Relaxed structures from a DFT study of self-trapped holes (a peroxide at charge +2) in amorphous In-Ga oxide (In:Ga = 1:2)

They can include metastable forms and reference structures, such as a clean host or a free molecule. Learned potentials proposed many of the starting structures, and made any amorphous part.

A periodic cell (Ga48In24O108, charge +2), relaxed in r2SCAN:
180
Lattice="13.0356 0 0 0 13.0356 0 0 0 13.0356" pbc="T T T"
Ga 10.91 0.396 0.084
O 1.125 6.441 0.112
O 3.85 2.742 0.187
O 6.44 4.605 0.294
O 4.139 11.552 0.334
O 11.483 2.103 0.422
O 6.192 8.978 0.372
Ga 0.024 3.074 0.634
O 3.916 5.693 0.702
O 8.779 8.304 0.69
Ga 9.983 9.804 0.743
O 3.498 8.728 0.934
Ga 4.769 4.095 1.039
In 2.796 1.126 1.079
In 2.298 10.468 1.228
O 7.21 2.29 1.419
Ga 7.896 4.086 1.385
In 10.329 6.831 1.402
O 0.494 9.362 1.388
In 5.856 12.517 1.434
O 10.969 12.572 1.699
Ga 0.919 5.866 1.841
O 1.53 12.52 1.761
O 1.047 3.979 1.856
O 8.903 10.748 1.891
O 10.931 8.765 2.035
O 9.078 5.319 2.075
In 7.352 9.302 2.111
In 4.153 7.141 2.191
O 12.214 6.173 2.312
O 4.373 0.508 2.42
O 7.632 13.03 2.543
Ga 9.37 12.361 2.662
O 4.716 3.782 2.834
O 6.046 10.898 2.756
In 12.776 12.848 2.848
Ga 12.479 9.198 2.922
O 12.5 1.869 2.98
O 5.931 6.192 2.981
O 2.304 6.391 2.958
O 2.244 1.774 3.058
Ga 7.678 1.855 3.218
O 2.953 10.66 3.227
O 7.508 3.814 3.409
Ga 0.964 3.047 3.489
O 5.038 8.485 3.504
O 9.532 1.548 3.573
In 2.787 12.665 3.644
O 12.542 10.919 3.667
Ga 4.596 10.18 3.754
O 7.822 8.396 3.913
Ga 8.816 5.183 3.97
Ga 11.127 2.577 4.086
Ga 5.869 4.674 4.118
O 9.999 6.693 4.141
In 3.974 2.395 4.207
O 12.602 3.923 4.445
In 12.034 6.137 4.411
Ga 6.284 7.404 4.422
O 12.89 8.118 4.364
In 6.824 12.105 4.476
O 9.313 12.146 4.504
O 6.618 1.128 4.62
Ga 2.679 5.635 4.62
O 2.254 3.81 4.774
O 10.002 3.968 4.784
O 0.965 12.812 4.821
Ga 9.355 8.214 4.936
O 7.327 5.848 5.147
O 4.319 6.145 5.177
O 3.529 0.638 5.306
Ga 0.316 11.143 5.319
O 5.069 11.067 5.28
O 5.318 3.444 5.443
O 10.483 9.586 5.417
Ga 9.436 0.736 5.488
O 11.197 1.34 5.579
O 1.169 6.162 5.573
O 7.577 10.597 5.706
O 1.523 9.865 5.806
Ga 1.002 8.022 5.917
Ga 9.352 10.947 6.085
O 5.95 8.145 6.189
Ga 1.945 0.725 6.342
O 8.507 2.139 6.334
In 0.531 4.235 6.324
O 11.666 5.612 6.401
O 0.682 2.034 6.623
In 6.421 2.095 6.567
Ga 9.662 3.528 6.577
Ga 6.038 9.986 6.601
O 9.034 7.569 6.74
O 2.855 8.055 6.727
O 12.297 11.262 6.822
Ga 4.464 7.133 6.868
O 9.332 12.592 6.986
Ga 7.427 6.192 7.052
Ga 12.049 1.545 7.206
Ga 10.282 6.258 7.328
O 12.674 8.217 7.32
Ga 11.471 9.638 7.253
Ga 2.708 9.878 7.271
O 2.071 12.079 7.313
O 6.174 0.178 7.441
O 8.852 4.974 7.351
O 5.641 5.752 7.492
O 3.234 1.466 7.64
O 11.1 3.088 7.692
O 4.462 10.488 7.704
In 4.176 12.643 7.747
O 9.752 10.035 7.837
O 0.672 4.415 8.304
O 7.068 10.128 8.266
Ga 8.465 8.819 8.437
O 6.296 3.122 8.498
In 7.924 12.559 8.492
In 0.382 11.659 8.63
O 3.332 4.28 8.715
O 7.551 7.174 8.72
O 12.194 0.55 8.769
Ga 5.143 4.546 8.782
O 4.651 7.921 8.787
Ga 2.892 2.494 9.034
O 1.958 9.671 9.007
O 10.748 6.133 9.096
O 8.653 1.488 9.186
In 11.866 4.304 9.298
O 12.118 10.061 9.278
O 1.96 7.018 9.396
In 0.221 8.178 9.379
Ga 1.754 5.19 9.616
In 5.517 10.486 9.702
Ga 7.664 2.905 9.76
Ga 6.055 7.259 9.833
Ga 3.184 8.328 9.859
O 4.189 12.257 9.863
In 10.441 0.876 10.007
O 9.316 8.583 10.119
O 9.428 12.029 10.101
O 1.426 2.649 10.168
O 1.427 12.484 10.216
O 5.607 5.489 10.35
O 6.793 12.171 10.265
O 0.012 5.591 10.439
O 8.287 4.497 10.484
O 3.919 2.083 10.557
In 9.418 6.507 10.626
In 10.446 10.256 10.567
O 11.116 2.839 10.655
O 6.256 8.845 10.833
In 0.378 1.075 10.909
O 3.853 9.935 10.99
In 5.319 0.623 11.056
Ga 2.714 11.468 11.057
O 6.787 2.225 11.281
O 2.565 4.766 11.306
O 12.892 8.14 11.446
O 11.759 0.044 11.529
O 3.769 7.487 11.491
Ga 6.92 5.084 11.623
Ga 8.115 12.074 11.627
Ga 2.737 2.987 11.714
O 7.63 6.814 11.662
Ga 12.577 6.273 12.06
O 8.582 10.367 12.137
Ga 7.617 8.661 12.189
O 10.716 6.529 12.342
O 1.508 10.613 12.278
O 9.176 0.501 12.401
Ga 10.677 3.45 12.371
Ga 2.816 6.217 12.384
Ga 4.568 8.916 12.472
O 11.293 10.24 12.521
O 3.607 12.647 12.497
Ga 0.013 9.552 12.621
O 6.675 -0.001 12.674
O 1.299 1.994 12.742
Ga 7.8 1.76 12.784
O 12.176 4.454 12.816
O 8.958 3.379 12.939

A periodic cell (Ga48In24O108, charge +2), relaxed in HSE06:
180
Lattice="13.0356 0 0 0 13.0356 0 0 0 13.0356" pbc="T T T"
Ga 10.916 0.409 0.096
O 1.121 6.426 0.113
O 3.842 2.761 0.196
O 6.444 4.595 0.29
O 4.125 11.563 0.324
O 11.499 2.109 0.432
O 6.198 8.979 0.363
Ga 0.03 3.095 0.596
O 3.917 5.705 0.712
O 8.789 8.31 0.687
Ga 10.006 9.794 0.72
Ga 4.769 4.108 1.047
O 3.511 8.755 0.964
In 2.809 1.14 1.081
In 2.295 10.488 1.236
O 7.22 2.276 1.424
Ga 7.901 4.075 1.382
In 10.333 6.824 1.39
O 0.5 9.378 1.38
In 5.848 12.486 1.429
O 10.978 12.59 1.711
Ga 0.898 5.859 1.841
O 1.531 12.544 1.756
O 1.007 3.977 1.861
O 8.937 10.75 1.867
O 10.951 8.756 2.007
O 9.072 5.327 2.065
In 7.397 9.312 2.08
In 4.121 7.149 2.205
O 12.203 6.182 2.322
O 4.375 0.492 2.386
O 7.622 13.002 2.534
O 6.054 10.854 2.736
Ga 9.375 12.362 2.661
O 4.716 3.783 2.839
In 12.79 12.841 2.85
Ga 12.484 9.201 2.913
O 2.245 1.801 3.042
O 12.487 1.843 3.035
O 5.897 6.207 2.986
O 2.284 6.378 2.956
Ga 7.673 1.839 3.217
O 2.97 10.712 3.216
O 7.506 3.815 3.393
Ga 0.926 3.039 3.488
O 9.517 1.541 3.577
O 4.916 8.453 3.597
In 2.806 12.707 3.634
Ga 4.593 10.179 3.747
O 12.57 10.915 3.665
O 7.8 8.397 3.887
Ga 8.812 5.182 3.96
Ga 11.108 2.565 4.103
Ga 5.874 4.676 4.109
O 9.982 6.697 4.144
In 3.902 2.476 4.242
O 12.578 3.933 4.448
In 12.014 6.155 4.408
Ga 6.264 7.417 4.409
O 12.889 8.124 4.361
In 6.849 12.067 4.452
O 9.305 12.142 4.499
Ga 2.648 5.644 4.624
O 6.721 1.077 4.666
O 2.216 3.822 4.769
O 9.982 3.961 4.784
O 0.988 12.809 4.809
Ga 9.327 8.213 4.934
O 7.316 5.856 5.131
O 4.292 6.096 5.199
O 3.514 0.693 5.29
Ga 0.354 11.143 5.312
O 5.097 11.07 5.26
O 5.346 3.419 5.423
O 10.46 9.582 5.409
Ga 9.387 0.742 5.485
O 11.148 1.347 5.601
O 1.146 6.167 5.576
O 7.581 10.562 5.687
O 1.542 9.859 5.822
Ga 0.992 8.023 5.919
Ga 9.337 10.947 6.085
O 5.941 8.134 6.185
Ga 1.943 0.739 6.34
In 0.483 4.252 6.327
O 8.501 2.145 6.373
O 11.656 5.643 6.391
O 0.665 2.037 6.597
In 6.42 2.085 6.573
Ga 9.656 3.528 6.578
Ga 6.038 9.979 6.59
O 9.034 7.571 6.738
O 2.846 8.03 6.735
Ga 4.458 7.114 6.848
O 12.309 11.258 6.795
Ga 7.419 6.193 7.037
O 9.267 12.587 6.974
Ga 12.04 1.56 7.196
Ga 11.469 9.646 7.214
O 8.843 4.981 7.328
Ga 10.267 6.249 7.336
O 12.683 8.244 7.329
Ga 2.727 9.842 7.282
O 2.054 12.106 7.316
O 6.143 0.213 7.503
O 5.641 5.756 7.5
O 3.224 1.459 7.654
O 11.112 3.113 7.678
O 4.459 10.5 7.689
O 9.764 10.038 7.823
In 4.156 12.644 7.784
O 7.056 10.098 8.249
O 0.673 4.402 8.301
Ga 8.473 8.817 8.417
O 6.308 3.135 8.508
In 7.918 12.618 8.512
In 0.358 11.707 8.602
O 12.179 0.555 8.75
O 3.347 4.275 8.74
O 7.558 7.175 8.701
Ga 5.155 4.553 8.794
O 4.642 7.917 8.783
Ga 2.911 2.494 9.045
O 1.998 9.656 9.02
O 10.728 6.086 9.099
O 8.673 1.499 9.216
In 11.869 4.29 9.305
O 12.137 10.105 9.277
O 1.942 7.019 9.426
In 0.265 8.261 9.37
Ga 1.743 5.189 9.618
In 5.534 10.472 9.694
Ga 7.662 2.907 9.781
Ga 6.063 7.268 9.793
Ga 3.197 8.305 9.875
O 4.203 12.239 9.876
In 10.463 0.881 10.016
O 9.359 8.576 10.075
O 9.446 12.041 10.111
O 1.444 2.617 10.176
O 1.423 12.451 10.214
O 6.807 12.151 10.262
O 5.623 5.517 10.351
O 8.278 4.494 10.509
O 0.017 5.529 10.461
In 10.45 10.258 10.542
O 3.933 2.061 10.568
In 9.443 6.52 10.633
O 11.09 2.847 10.654
O 6.279 8.831 10.809
In 0.428 1.044 10.939
O 3.883 9.929 10.995
In 5.331 0.599 11.063
Ga 2.726 11.449 11.056
O 6.8 2.177 11.283
O 2.573 4.761 11.304
O 12.923 8.142 11.425
O 11.775 0.085 11.54
O 3.751 7.497 11.521
Ga 6.928 5.118 11.632
Ga 8.128 12.063 11.628
Ga 2.756 2.986 11.709
O 7.679 6.82 11.678
Ga 12.585 6.279 12.042
O 8.591 10.349 12.115
Ga 7.614 8.66 12.183
O 10.737 6.564 12.34
O 1.526 10.604 12.283
O 9.178 0.479 12.43
Ga 10.673 3.436 12.374
Ga 2.813 6.203 12.39
Ga 4.558 8.921 12.493
O 11.305 10.226 12.491
O 3.61 12.631 12.501
Ga 0.027 9.548 12.61
O 1.311 2.002 12.741
O 6.674 13.002 12.676
Ga 7.804 1.74 12.793
O 12.147 4.465 12.82
O 8.962 3.355 12.952

A periodic cell (Ga48In24O108, charge +1, net moment 1 μB), relaxed in r2SCAN:
180
Lattice="13.0356 0 0 0 13.0356 0 0 0 13.0356" pbc="T T T"
Ga 10.938 0.443 0.102
O 1.144 6.448 0.108
O 3.876 2.753 0.158
O 6.455 4.619 0.308
O 6.192 8.869 0.419
O 4.354 11.004 0.42
O 11.505 2.155 0.452
Ga 0.076 3.103 0.554
O 3.912 5.672 0.709
O 8.805 8.3 0.677
Ga 9.996 9.814 0.739
In 2.849 1.056 0.978
Ga 4.78 4.085 1.034
O 3.414 8.619 0.982
In 2.321 10.445 1.279
O 7.233 2.305 1.424
Ga 7.915 4.091 1.391
In 10.344 6.832 1.392
O 0.49 9.372 1.411
In 5.824 12.339 1.365
O 10.968 12.587 1.702
O 1.028 3.981 1.843
Ga 0.935 5.867 1.833
O 1.533 12.499 1.756
O 8.928 10.735 1.914
O 10.933 8.763 2.042
O 9.092 5.327 2.085
In 7.396 9.266 2.114
In 4.17 7.104 2.213
O 4.386 0.391 2.336
O 12.223 6.172 2.297
O 7.606 13.003 2.516
Ga 9.36 12.373 2.661
O 4.744 3.78 2.833
O 6.088 10.82 2.808
In 12.787 12.816 2.845
Ga 12.476 9.191 2.939
O 2.289 1.784 2.981
O 12.514 1.825 3.031
O 5.954 6.195 2.994
O 2.308 6.359 2.975
Ga 7.67 1.83 3.204
O 2.954 10.663 3.277
O 7.524 3.81 3.418
Ga 0.968 3.017 3.455
O 9.53 1.532 3.571
O 4.951 8.438 3.609
In 2.803 12.69 3.608
O 12.546 10.905 3.697
Ga 4.597 10.162 3.79
O 7.827 8.371 3.923
Ga 8.826 5.176 3.982
Ga 11.134 2.554 4.097
Ga 5.891 4.67 4.128
In 3.948 2.436 4.213
O 10.009 6.684 4.162
O 12.609 3.916 4.427
In 12.042 6.116 4.399
Ga 6.281 7.401 4.446
O 12.895 8.096 4.367
In 6.839 12.087 4.463
O 9.307 12.142 4.506
O 6.663 1.111 4.635
Ga 2.682 5.62 4.64
O 2.244 3.788 4.764
O 10.012 3.952 4.79
O 0.984 12.811 4.812
Ga 9.361 8.209 4.951
O 7.335 5.841 5.161
O 4.33 6.095 5.202
O 3.535 0.662 5.274
Ga 0.353 11.144 5.335
O 5.084 11.077 5.299
O 5.333 3.433 5.443
O 10.492 9.581 5.425
Ga 9.423 0.732 5.495
O 11.186 1.333 5.605
O 1.169 6.141 5.587
O 7.59 10.568 5.698
O 1.538 9.84 5.811
Ga 0.998 8.002 5.925
Ga 9.354 10.938 6.092
O 5.969 8.132 6.219
Ga 1.957 0.734 6.329
In 0.506 4.216 6.326
O 8.521 2.14 6.358
O 11.67 5.599 6.395
O 0.681 2.03 6.627
In 6.433 2.093 6.57
Ga 9.682 3.524 6.59
Ga 6.052 9.984 6.613
O 9.036 7.565 6.749
O 2.872 8.018 6.714
O 12.341 11.246 6.847
Ga 4.481 7.11 6.892
O 9.33 12.583 6.991
Ga 7.442 6.202 7.069
Ga 12.056 1.525 7.228
Ga 10.291 6.259 7.324
O 12.669 8.19 7.324
Ga 11.487 9.637 7.279
Ga 2.743 9.831 7.257
O 2.096 12.101 7.285
O 6.192 0.176 7.426
O 8.867 4.974 7.352
O 5.667 5.747 7.508
O 3.261 1.491 7.605
O 11.137 3.1 7.691
O 4.47 10.475 7.704
In 4.189 12.646 7.726
O 9.76 10.03 7.841
O 0.691 4.443 8.306
O 7.081 10.152 8.27
O 6.322 3.133 8.502
Ga 8.463 8.835 8.465
In 7.933 12.574 8.509
In 0.475 11.569 8.647
O 3.346 4.338 8.668
O 7.559 7.186 8.744
O 12.217 0.544 8.794
Ga 5.166 4.552 8.809
O 4.658 7.927 8.807
O 1.92 9.672 8.949
Ga 2.931 2.541 8.987
O 10.742 6.135 9.094
O 8.679 1.494 9.204
In 11.89 4.327 9.308
O 12.122 10.023 9.28
O 2.013 7.059 9.415
In 0.217 8.12 9.391
Ga 1.795 5.234 9.597
In 5.529 10.533 9.713
Ga 7.669 2.897 9.782
O 4.233 12.306 9.82
Ga 6.059 7.294 9.875
Ga 3.209 8.39 9.9
In 10.467 0.88 10.033
O 1.475 2.652 10.137
O 9.335 8.592 10.132
O 9.457 12.03 10.119
O 1.455 12.453 10.223
O 6.817 12.199 10.278
O 5.602 5.509 10.372
O 0.018 5.713 10.38
O 4.026 2.243 10.478
O 8.282 4.503 10.491
O 11.112 2.87 10.648
In 9.41 6.512 10.62
In 10.469 10.258 10.578
O 6.309 8.906 10.819
In 0.433 1.065 10.866
O 3.837 9.985 10.955
In 5.269 0.658 11.104
Ga 2.79 11.59 11.177
O 6.798 2.225 11.305
O 2.56 4.811 11.3
O 3.806 7.574 11.54
O 12.91 8.178 11.471
O 11.799 0.092 11.556
Ga 6.919 5.09 11.634
Ga 8.13 12.085 11.637
Ga 2.789 3.019 11.674
O 7.622 6.825 11.653
Ga 12.6 6.309 12.051
Ga 7.604 8.666 12.202
O 8.586 10.377 12.17
O 10.726 6.527 12.332
O 1.548 10.642 12.33
O 9.211 0.525 12.399
Ga 10.688 3.476 12.368
Ga 2.855 6.271 12.385
O 3.592 12.894 12.351
O 11.313 10.264 12.532
Ga 4.518 9.085 12.583
Ga 0.044 9.592 12.639
O 1.326 2.017 12.693
O 12.221 4.471 12.73
O 6.712 13.028 12.692
Ga 7.806 1.744 12.801
O 8.975 3.392 12.944

A periodic cell (Ga48In24O108, charge +1, net moment 1 μB), relaxed in HSE06:
180
Lattice="13.0356 0 0 0 13.0356 0 0 0 13.0356" pbc="T T T"
Ga 10.939 0.434 0.107
O 1.138 6.431 0.113
O 3.87 2.763 0.164
O 6.464 4.607 0.297
O 6.191 8.897 0.403
O 4.344 11.026 0.442
O 11.52 2.137 0.454
Ga 0.072 3.113 0.547
O 3.919 5.681 0.718
O 8.799 8.301 0.685
Ga 10.004 9.795 0.721
In 2.859 1.058 0.974
Ga 4.784 4.091 1.031
O 3.424 8.643 1.012
In 2.304 10.451 1.293
O 7.244 2.289 1.427
Ga 7.925 4.077 1.38
In 10.347 6.827 1.387
O 0.486 9.373 1.404
In 5.831 12.352 1.375
O 10.978 12.593 1.713
Ga 0.914 5.862 1.838
O 1.534 12.512 1.759
O 0.995 3.982 1.853
O 8.94 10.732 1.885
O 10.941 8.755 2.025
O 9.091 5.329 2.074
In 7.412 9.273 2.098
In 4.141 7.106 2.228
O 4.386 0.393 2.323
O 12.214 6.186 2.315
O 7.614 12.988 2.515
Ga 9.368 12.355 2.659
O 4.756 3.766 2.825
O 6.095 10.81 2.788
In 12.798 12.816 2.848
Ga 12.474 9.193 2.934
O 2.285 1.803 2.966
O 5.919 6.195 3.006
O 2.291 6.351 2.974
O 12.506 1.811 3.067
Ga 7.681 1.816 3.202
O 2.972 10.7 3.268
O 7.534 3.808 3.401
Ga 0.943 3.014 3.458
O 9.527 1.534 3.581
O 4.922 8.434 3.618
In 2.813 12.72 3.601
O 12.57 10.905 3.689
Ga 4.603 10.165 3.775
O 7.817 8.365 3.903
Ga 8.831 5.174 3.973
Ga 11.124 2.548 4.116
Ga 5.908 4.654 4.106
In 3.901 2.488 4.22
O 10 6.685 4.162
O 12.593 3.923 4.436
In 12.03 6.134 4.405
Ga 6.271 7.404 4.434
O 12.894 8.105 4.368
In 6.856 12.061 4.447
O 9.308 12.139 4.501
Ga 2.652 5.63 4.645
O 6.756 1.072 4.672
O 2.22 3.802 4.756
O 10 3.95 4.795
O 1.001 12.809 4.803
Ga 9.345 8.206 4.949
O 7.331 5.843 5.148
O 4.295 6.085 5.216
O 3.52 0.708 5.256
Ga 0.378 11.146 5.326
O 5.105 11.074 5.278
O 5.355 3.41 5.414
O 10.472 9.581 5.417
Ga 9.382 0.739 5.488
O 11.149 1.339 5.622
O 1.146 6.149 5.589
O 7.589 10.545 5.68
O 1.551 9.845 5.825
Ga 0.99 8.012 5.931
Ga 9.338 10.94 6.089
O 5.948 8.132 6.203
Ga 1.959 0.749 6.325
In 0.469 4.233 6.332
O 8.514 2.148 6.389
O 11.664 5.627 6.394
O 0.669 2.034 6.601
In 6.431 2.09 6.573
Ga 9.678 3.523 6.593
Ga 6.048 9.981 6.602
O 9.046 7.565 6.748
O 2.853 8.008 6.731
O 12.347 11.252 6.822
Ga 4.468 7.104 6.87
O 9.263 12.583 6.976
Ga 7.436 6.193 7.055
Ga 12.053 1.536 7.216
Ga 11.482 9.654 7.246
O 8.86 4.977 7.336
Ga 10.281 6.249 7.34
O 12.677 8.226 7.335
Ga 2.751 9.816 7.272
O 2.08 12.13 7.297
O 6.16 0.213 7.478
O 5.661 5.758 7.513
O 3.251 1.487 7.618
O 11.144 3.114 7.682
O 4.463 10.494 7.692
O 9.765 10.04 7.823
In 4.17 12.655 7.774
O 0.693 4.422 8.305
O 7.065 10.119 8.252
Ga 8.473 8.832 8.437
O 6.331 3.15 8.507
In 7.922 12.63 8.524
In 0.443 11.638 8.625
O 3.353 4.337 8.693
O 7.562 7.187 8.715
O 12.206 0.543 8.77
Ga 5.171 4.562 8.816
O 4.639 7.928 8.8
Ga 2.941 2.545 8.997
O 1.954 9.671 8.97
O 10.729 6.079 9.104
O 8.694 1.502 9.232
In 11.895 4.3 9.315
O 12.134 10.082 9.277
In 0.269 8.237 9.378
O 1.982 7.062 9.452
Ga 1.774 5.232 9.608
In 5.543 10.517 9.708
Ga 7.662 2.896 9.8
Ga 6.064 7.301 9.818
O 4.245 12.283 9.841
Ga 3.215 8.371 9.918
In 10.487 0.877 10.032
O 9.387 8.578 10.075
O 9.47 12.039 10.125
O 1.488 2.618 10.15
O 1.448 12.428 10.233
O 6.828 12.174 10.272
O 5.622 5.538 10.365
O 0.026 5.61 10.423
O 4.036 2.226 10.482
O 8.275 4.495 10.513
In 9.447 6.527 10.635
In 10.466 10.259 10.559
O 11.103 2.859 10.652
O 6.331 8.88 10.789
In 0.473 1.04 10.916
O 3.865 9.977 10.973
In 5.263 0.637 11.121
Ga 2.799 11.58 11.188
O 6.804 2.174 11.303
O 2.577 4.802 11.299
O 12.941 8.172 11.443
O 11.809 0.111 11.559
Ga 6.931 5.126 11.635
O 3.778 7.575 11.564
Ga 8.137 12.069 11.633
Ga 2.804 3.013 11.671
O 7.682 6.828 11.673
Ga 12.607 6.304 12.039
O 8.595 10.352 12.138
Ga 7.595 8.662 12.199
O 10.753 6.573 12.339
O 1.56 10.63 12.341
O 9.208 0.493 12.426
Ga 10.689 3.443 12.373
Ga 2.849 6.251 12.393
O 3.587 12.895 12.354
O 11.317 10.237 12.507
Ga 4.503 9.07 12.597
Ga 0.052 9.579 12.628
O 1.331 2.027 12.705
O 6.711 12.995 12.691
Ga 7.808 1.721 12.804
O 12.178 4.474 12.769
O 8.982 3.358 12.953
